Relaxed surfaces of MgZnNiMnTi4O12 (P1)

Miller indices refer to the conventional cell with roughly a = 5.1 Å, b = 5.6 Å, c = 8.9 Å, alpha = 105.3°, beta = 90.0°, gamma = 117.4°. A slab's termination, or an adsorbate's site, needn't be the most stable one. Unless it was free, the lattice is the bulk crystal's, which may come from another functional.

A (010) slab (2 Mg, 2 Mn, 2 Ni, 24 O, 8 Ti and 2 Zn atoms, net moment 2 μB), relaxed in r2SCAN+U with the first 16 atoms held:
40
Lattice="5.0818 0 0 -0.0051 8.8079 0 0 0 23.4608" pbc="T T F"
O 4.379 1.518 10.548
O 4.205 4.199 10.54
O 1.808 5.912 10.519
O 4.104 7.391 10.506
O 1.691 8.636 10.531
O 1.535 2.996 10.56
Zn 5.065 5.815 11.369
Mg 2.538 1.466 11.461
Ni 5.075 2.909 12
Mn 2.524 7.296 12.12
O 3.401 0.189 12.972
O 0.989 1.364 12.965
O 3.246 2.82 12.97
O 0.835 4.515 12.981
O 3.523 5.697 12.989
O 0.628 7.232 12.985
Mn 0.033 5.98 7.868
Ni 2.405 1.153 8.161
O 0.641 1.491 8.315
O 3.219 5.747 8.34
O 1.025 7.625 8.273
O 3.65 8.623 8.328
O 3.261 2.849 8.43
O 0.895 4.294 8.378
Ti 4.974 2.928 9.151
Ti 2.6 7.27 9.196
Ti 2.459 4.317 9.648
Ti 0.024 0.021 9.669
Ti 2.524 4.342 13.87
Ti 5.068 8.803 13.87
Ti 2.55 1.438 14.338
Ti 5.045 5.835 14.329
O 1.566 0.073 15.149
O 4.197 1.273 15.168
O 1.864 2.943 15.169
O 4.091 4.493 15.171
O 1.628 5.67 15.163
O 4.36 7.365 15.159
Zn 2.514 7.291 15.414
Mg 5.079 2.917 15.471

A (010) slab (2 Mg, 2 Mn, 2 Ni, 24 O, 8 Ti and 2 Zn atoms), relaxed in r2SCAN+U with the first 12 atoms held:
40
Lattice="5.0818 0 0 -0.0051 8.8079 0 0 0 23.4608" pbc="T T F"
Ni 2.533 1.434 6.681
Mn 5.074 5.851 6.729
O 3.17 5.793 7.148
O 0.894 7.528 7.139
O 0.707 1.392 7.163
O 3.406 3.04 7.166
O 0.967 4.216 7.151
O 3.503 8.696 7.158
Ti 5.066 2.884 7.997
Ti 2.536 7.336 7.987
Ti 2.504 4.363 8.46
Ti 0.014 8.79 8.474
O 4.202 4.224 9.338
O 1.784 5.896 9.317
O 4.128 7.377 9.305
O 1.683 8.652 9.341
O 4.369 1.502 9.357
O 1.557 2.994 9.367
Zn 5.06 5.814 10.246
Mg 2.541 1.465 10.314
Ni -0.002 2.907 10.832
Mn 2.52 7.299 10.912
O 3.406 0.164 11.806
O 0.969 1.367 11.825
O 3.268 2.835 11.823
O 0.844 4.486 11.842
O 3.501 5.71 11.817
O 0.648 7.25 11.822
Ti 2.533 4.345 12.716
Ti 5.063 8.797 12.711
Ti 2.549 1.43 13.187
Ti 5.049 5.839 13.167
O 1.568 0.073 14.001
O 4.194 1.268 14.01
O 1.871 2.936 14.016
O 4.094 4.504 14.013
O 1.626 5.672 14.003
O 4.363 7.36 13.999
Mg -0.001 2.917 14.276
Zn 2.516 7.291 14.251

A (010) slab with H added as an adsorbate (1 H, 2 Mg, 2 Mn, 2 Ni, 24 O, 8 Ti and 2 Zn atoms, net moment 1 μB), relaxed in r2SCAN+U with the first 12 atoms held:
41
Lattice="5.0818 0 0 -0.0051 8.8079 0 0 0 23.4608" pbc="T T F"
Ni 2.533 1.434 6.681
Mn 5.074 5.851 6.729
O 3.17 5.793 7.148
O 0.894 7.528 7.139
O 0.707 1.392 7.163
O 3.406 3.04 7.166
O 0.967 4.216 7.151
O 3.503 8.696 7.158
Ti 5.066 2.884 7.997
Ti 2.536 7.336 7.987
Ti 2.504 4.363 8.46
Ti 0.014 8.79 8.474
O 4.215 4.234 9.339
O 1.778 5.88 9.321
O 4.115 7.384 9.292
O 4.367 1.507 9.354
O 1.579 2.978 9.368
O 1.665 8.648 9.356
Zn 5.039 5.855 10.257
Mg 2.547 1.454 10.367
Ni 0.021 2.873 10.758
Mn 2.492 7.272 10.932
O 3.348 0.134 11.766
O 3.501 5.668 11.806
O 0.66 7.061 11.841
O 3.376 2.788 11.897
O 0.936 1.468 12.001
O 0.844 4.28 11.99
Ti 2.635 4.328 12.716
Ti 5.029 8.7 12.86
Ti 2.619 1.178 13.212
Ti 0.041 5.77 13.209
Mg 0.044 2.83 13.412
O 4.102 4.406 13.985
O 4.206 1.284 14.089
O 1.872 2.852 14.134
O 1.673 5.557 14.069
O 4.398 7.24 14.092
O 1.631 8.731 14.096
Zn 2.562 7.154 14.404
H 2.221 3.088 14.997

A (010) slab with H added as an adsorbate (1 H, 2 Mg, 2 Mn, 2 Ni, 24 O, 8 Ti and 2 Zn atoms, net moment 1 μB), relaxed in r2SCAN+U with the first 12 atoms held:
41
Lattice="5.0818 0 0 -0.0051 8.8079 0 0 0 23.4608" pbc="T T F"
Ni 2.533 1.434 6.681
Mn 5.074 5.851 6.729
O 3.17 5.793 7.148
O 0.894 7.528 7.139
O 0.707 1.392 7.163
O 3.406 3.04 7.166
O 0.967 4.216 7.151
O 3.503 8.696 7.158
Ti 5.066 2.884 7.997
Ti 2.536 7.336 7.987
Ti 2.504 4.363 8.46
Ti 0.014 8.79 8.474
O 4.202 4.222 9.331
O 1.774 5.886 9.328
O 4.128 7.382 9.296
O 4.363 1.501 9.355
O 1.569 2.986 9.368
O 1.68 8.663 9.358
Zn 5.048 5.811 10.297
Mg 2.558 1.484 10.351
Ni 5.074 2.888 10.746
Mn 2.537 7.303 10.911
O 3.423 0.131 11.846
O 3.559 5.769 11.796
O 3.377 2.754 11.915
O 0.732 4.358 11.94
O 0.702 7.237 11.86
O 0.937 1.461 11.971
Ti 2.575 4.473 12.758
Ti 0.037 8.697 12.829
Ti 2.652 1.335 13.167
Ti 0.023 5.76 13.236
Mg 5.067 2.879 13.356
O 1.616 0.022 14.018
O 4.395 7.351 14.044
O 4.21 1.253 14.053
O 1.815 2.926 14.113
O 4.159 4.461 14.062
O 1.645 5.673 14.144
Zn 2.569 7.255 14.377
H 2.098 3.198 14.99

A (010) slab with H added as an adsorbate (1 H, 2 Mg, 2 Mn, 2 Ni, 24 O, 8 Ti and 2 Zn atoms, net moment 1 μB), relaxed in r2SCAN+U with the first 12 atoms held:
41
Lattice="5.0818 0 0 -0.0051 8.8079 0 0 0 23.4608" pbc="T T F"
Mg 5.079 2.918 6.681
Zn 2.513 7.288 6.738
O 1.566 0.072 7.001
O 4.199 1.274 6.986
O 1.862 2.94 6.985
O 4.089 4.492 6.98
O 1.626 5.668 6.991
O 4.359 7.365 6.994
Ti 2.552 1.435 7.814
Ti 5.042 5.836 7.823
Ti 2.524 4.34 8.283
Ti 5.07 8.803 8.286
O 3.416 0.16 9.19
O 0.975 1.364 9.164
O 3.266 2.84 9.175
O 0.836 4.489 9.158
O 3.485 5.721 9.177
O 0.642 7.238 9.18
Mn 2.516 7.303 10.132
Ni 5.078 2.892 10.168
Mg 2.565 1.462 10.688
Zn 5.051 5.836 10.677
O 4.354 1.597 11.647
O 1.556 3 11.586
O 1.763 8.66 11.619
O 4.195 4.32 11.736
O 1.729 5.912 11.754
O 4.188 7.232 11.913
Ti 2.426 4.322 12.51
Ti 0.038 8.794 12.661
Ti 4.996 2.868 12.992
Ti 2.444 7.538 13.025
Mn 5.057 5.894 13.586
O 0.974 4.193 13.824
O 0.696 1.443 13.878
O 3.377 3.096 13.867
O 3.445 8.789 13.904
O 3.083 5.811 14.011
O 0.924 7.554 14.049
Ni 2.497 1.516 14.419
H 2.686 5.53 14.84

A (010) slab with H added as an adsorbate (1 H, 2 Mg, 2 Mn, 2 Ni, 24 O, 8 Ti and 2 Zn atoms, net moment 1 μB), relaxed in r2SCAN+U with the first 12 atoms held:
41
Lattice="5.0818 0 0 -0.0051 8.8079 0 0 0 23.4608" pbc="T T F"
Mg 5.079 2.918 6.681
Zn 2.513 7.288 6.738
O 1.566 0.072 7.001
O 4.199 1.274 6.986
O 1.862 2.94 6.985
O 4.089 4.492 6.98
O 1.626 5.668 6.991
O 4.359 7.365 6.994
Ti 2.552 1.435 7.814
Ti 5.042 5.836 7.823
Ti 2.524 4.34 8.283
Ti 5.07 8.803 8.286
O 3.412 0.153 9.195
O 0.979 1.359 9.167
O 3.267 2.84 9.17
O 0.837 4.495 9.158
O 3.484 5.72 9.171
O 0.643 7.243 9.185
Mn 2.518 7.294 10.132
Ni 0.001 2.906 10.167
Mg 2.571 1.453 10.687
Zn 5.053 5.845 10.672
O 4.385 1.576 11.606
O 1.578 2.988 11.582
O 4.223 4.31 11.727
O 1.759 8.679 11.694
O 1.744 5.902 11.751
O 4.151 7.221 11.89
Ti 2.456 4.302 12.511
Ti 0.005 0.077 12.709
Ti 5.039 2.842 13.002
Ti 2.511 7.52 13.006
Mn 0.024 5.888 13.497
O 1.017 4.196 13.821
O 0.788 1.467 13.925
O 3.415 3.077 13.859
O 3.502 8.766 13.95
O 3.138 5.811 14.004
O 0.972 7.556 13.968
Ni 2.568 1.509 14.489
H 2.739 5.517 14.825

A (010) slab with H added as an adsorbate (1 H, 2 Mg, 2 Mn, 2 Ni, 24 O, 8 Ti and 2 Zn atoms, net moment 1 μB), relaxed in r2SCAN+U with the first 12 atoms held:
41
Lattice="5.0818 0 0 -0.0051 8.8079 0 0 0 23.4608" pbc="T T F"
Ni 2.533 1.434 6.681
Mn 5.074 5.851 6.729
O 3.17 5.793 7.148
O 0.894 7.528 7.139
O 0.707 1.392 7.163
O 3.406 3.04 7.166
O 0.967 4.216 7.151
O 3.503 8.696 7.158
Ti 5.066 2.884 7.997
Ti 2.536 7.336 7.987
Ti 2.504 4.363 8.46
Ti 0.014 8.79 8.474
O 4.214 4.235 9.335
O 1.785 5.881 9.33
O 4.113 7.383 9.295
O 1.675 8.653 9.346
O 4.354 1.503 9.353
O 1.579 2.978 9.369
Zn 5.044 5.849 10.246
Mg 2.54 1.445 10.392
Ni 0.005 2.878 10.736
Mn 2.546 7.299 10.94
O 0.642 7.253 11.744
O 3.386 0.157 11.85
O 0.943 1.459 11.935
O 3.405 2.847 11.914
O 0.815 4.339 11.938
O 3.525 5.691 11.855
Ti 2.503 4.342 12.739
Ti 5.036 8.716 12.837
Ti 0.041 5.943 13.139
Ti 2.564 1.406 13.279
Mg 0.045 2.863 13.381
O 4.208 1.289 14.033
O 1.89 2.962 14.01
O 1.708 5.667 14.008
O 1.558 0.049 14.051
O 4.149 4.413 14.128
O 4.334 7.398 14.112
Zn 2.512 7.303 14.385
H 3.769 4.435 15.009

A (010) slab with H added as an adsorbate (1 H, 2 Mg, 2 Mn, 2 Ni, 24 O, 8 Ti and 2 Zn atoms, net moment 1 μB), relaxed in r2SCAN+U with the first 12 atoms held:
41
Lattice="5.0818 0 0 -0.0051 8.8079 0 0 0 23.4608" pbc="T T F"
Ni 2.533 1.434 6.681
Mn 5.074 5.851 6.729
O 3.17 5.793 7.148
O 0.894 7.528 7.139
O 0.707 1.392 7.163
O 3.406 3.04 7.166
O 0.967 4.216 7.151
O 3.503 8.696 7.158
Ti 5.066 2.884 7.997
Ti 2.536 7.336 7.987
Ti 2.504 4.363 8.46
Ti 0.014 8.79 8.474
O 4.364 1.502 9.35
O 4.205 4.225 9.326
O 1.776 5.884 9.334
O 4.127 7.377 9.3
O 1.575 2.988 9.372
O 1.68 8.658 9.352
Zn 5.03 5.811 10.242
Mg 2.564 1.479 10.393
Ni 5.078 2.89 10.741
Mn 2.577 7.322 10.923
O 3.441 0.16 11.839
O 3.559 5.757 11.835
O 0.723 7.245 11.84
O 0.96 1.453 11.918
O 3.419 2.802 11.918
O 0.727 4.367 11.955
Ti 5.059 -0.001 12.823
Ti 2.541 4.451 12.798
Ti 0.162 5.917 13.089
Ti 2.584 1.49 13.261
Mg 0.041 2.895 13.369
O 1.606 0.088 14.016
O 4.245 1.276 14.035
O 1.881 2.98 14.023
O 4.428 7.35 14.029
O 4.222 4.462 14.132
O 1.697 5.752 14.133
Zn 2.597 7.367 14.335
H 3.919 4.579 15.035

A (010) slab with H added as an adsorbate (1 H, 2 Mg, 2 Mn, 2 Ni, 24 O, 8 Ti and 2 Zn atoms, net moment 1 μB), relaxed in r2SCAN+U with the first 12 atoms held:
41
Lattice="5.0818 0 0 -0.0051 8.8079 0 0 0 23.4608" pbc="T T F"
Ni 2.533 1.434 6.681
Mn 5.074 5.851 6.729
O 3.17 5.793 7.148
O 0.894 7.528 7.139
O 0.707 1.392 7.163
O 3.406 3.04 7.166
O 0.967 4.216 7.151
O 3.503 8.696 7.158
Ti 5.066 2.884 7.997
Ti 2.536 7.336 7.987
Ti 2.504 4.363 8.46
Ti 0.014 8.79 8.474
O 4.212 4.236 9.334
O 1.779 5.882 9.324
O 4.12 7.383 9.301
O 4.364 1.509 9.352
O 1.58 2.982 9.368
O 1.67 8.649 9.354
Zn 5.044 5.827 10.279
Mg 2.565 1.45 10.352
Ni 5.077 2.921 10.739
Mn 2.53 7.273 10.942
O 3.304 0.161 11.845
O 3.481 5.675 11.849
O 0.627 7.157 11.809
O 0.911 1.499 11.896
O 0.798 4.375 11.945
O 3.419 2.808 11.961
Ti 0.03 8.685 12.747
Ti 2.525 4.323 12.841
Ti 2.404 1.343 13.168
Ti 5.007 5.814 13.228
Mg 5.048 2.918 13.384
O 1.819 2.889 13.99
O 4.074 4.469 14.044
O 1.606 5.64 14.04
O 4.224 1.285 14.121
O 4.333 7.319 14.081
O 1.558 0.023 14.156
Zn 2.495 7.237 14.352
H 4.367 0.952 15.011

A (010) slab with H added as an adsorbate (1 H, 2 Mg, 2 Mn, 2 Ni, 24 O, 8 Ti and 2 Zn atoms, net moment 1 μB), relaxed in r2SCAN+U with the first 12 atoms held:
41
Lattice="5.0818 0 0 -0.0051 8.8079 0 0 0 23.4608" pbc="T T F"
Ni 2.533 1.434 6.681
Mn 5.074 5.851 6.729
O 3.17 5.793 7.148
O 0.894 7.528 7.139
O 0.707 1.392 7.163
O 3.406 3.04 7.166
O 0.967 4.216 7.151
O 3.503 8.696 7.158
Ti 5.066 2.884 7.997
Ti 2.536 7.336 7.987
Ti 2.504 4.363 8.46
Ti 0.014 8.79 8.474
O 4.211 4.235 9.325
O 1.78 5.886 9.323
O 4.123 7.383 9.3
O 4.358 1.507 9.352
O 1.579 2.981 9.372
O 1.675 8.654 9.358
Zn 5.046 5.819 10.277
Mg 2.564 1.457 10.376
Ni 5.073 2.921 10.731
Mn 2.542 7.287 10.934
O 3.501 5.702 11.826
O 0.637 7.227 11.807
O 3.371 0.149 11.872
O 0.862 1.439 11.879
O 3.423 2.84 11.943
O 0.796 4.408 11.902
Ti 0.027 8.723 12.725
Ti 2.511 4.338 12.822
Ti 2.446 1.399 13.215
Ti 4.997 5.829 13.205
Mg 5.037 2.928 13.387
O 1.801 2.966 13.983
O 4.077 4.498 14.029
O 1.605 5.668 13.998
O 4.323 7.358 14.027
O 1.467 8.772 14.086
O 4.262 1.291 14.164
Zn 2.49 7.26 14.34
H 4.485 0.938 15.03
